Relaxed structures: In0.1875Ga0.8125As0.6875Sb0.3125/Al0.75Ga0.25As0.375Sb0.625 on InP(001)

Each layer is strained to the substrate's lattice, and an alloy is one quasirandom cell.

A superlattice of the two layers (Al17As29Ga27In4Sb19), relaxed in r2SCAN:
96
Lattice="8.3226 0 0 0 8.3226 0 0 0 35.7282" pbc="T T T"
In 0.105 0.004 0.632
Ga 0.011 4.155 0.709
Ga 4.032 0.004 0.827
Ga 4.157 4.158 0.845
As 6.256 4.145 2.188
As 2.071 4.155 2.198
As 2.111 0.006 2.316
Sb 6.192 0.017 2.276
Ga 2.087 6.218 3.632
Ga 2.094 2.107 3.659
Ga 6.231 2.197 3.737
Ga 6.237 6.126 3.672
As 0.026 2.175 5.046
As 0.004 6.151 4.997
As 4.136 2.095 5.137
As 4.158 6.223 5.053
Ga 0.069 4.185 6.46
Ga 4.08 4.203 6.471
Ga 4.17 8.269 6.542
In 8.298 8.305 6.525
As 2.074 4.276 7.875
Sb 6.232 4.172 7.988
As 2.159 8.2 7.992
As 6.156 8.293 8.086
In 2.119 2.123 9.358
Ga 6.183 2.007 9.492
Ga 2.036 6.185 9.453
Ga 6.294 6.292 9.57
Sb 8.266 2.164 11.037
As 0.037 6.148 10.951
Sb 4.129 6.224 11.086
Sb 4.193 2.098 11.179
Ga 8.317 4.265 12.618
In 0.098 8.207 12.567
Ga 4.057 8.297 12.677
Ga 4.178 4.194 12.753
As 2.066 4.193 14.088
As 6.267 4.213 14.126
As 2.146 8.308 14.182
Sb 6.176 8.291 14.188
Ga 2.084 2.104 15.505
Ga 2.107 6.232 15.547
Ga 6.248 2.196 15.589
Ga 6.229 6.141 15.67
As 0.033 2.095 16.924
As 4.136 2.116 16.965
As 0.044 6.235 16.952
As 4.128 6.214 17.024
Al 0.018 0.01 18.317
Ga 0.101 4.157 18.298
Al 4.156 0.015 18.376
Ga 4.056 4.15 18.397
As 2.051 0.011 19.745
As 6.288 0.005 19.736
As 2.033 4.158 19.816
Sb 6.284 4.159 19.823
Ga 2.003 2.068 21.183
Al 1.985 6.265 21.161
Al 6.367 1.946 21.269
Al 6.361 6.379 21.269
As 0.047 2.035 22.723
Sb 4.146 2.033 22.718
As 0.049 6.288 22.717
Sb 4.135 6.291 22.711
Al 0.022 4.16 24.066
Al 0.11 0.001 24.19
Al 4.166 4.163 24.249
Al 4.035 8.321 24.378
As 2.025 0.003 25.781
Sb 2.044 4.157 25.789
Sb 6.301 4.165 25.772
Sb 6.28 8.321 25.777
Ga 2.056 1.972 27.293
Al 2.058 6.365 27.28
Al 6.258 2.08 27.387
Al 6.261 6.245 27.4
Sb 4.12 2.028 28.942
Sb 4.12 6.298 28.949
Sb 0.034 2.034 28.96
Sb 0.041 6.293 28.968
Ga 0.11 4.161 30.469
Ga 4.038 4.16 30.471
Al 0.011 0.003 30.644
Al 4.154 0.002 30.67
Sb 6.241 4.16 31.943
As 2.066 4.167 31.96
As 2.056 0.003 32.058
As 6.273 8.321 32.052
Ga 2.019 2.131 33.407
Al 2.002 6.204 33.401
Al 6.337 2.013 33.492
Al 6.329 6.308 33.5
As 0.039 2.184 34.885
As 0.035 6.133 34.892
Sb 4.136 2.08 34.982
Sb 4.131 6.243 34.99
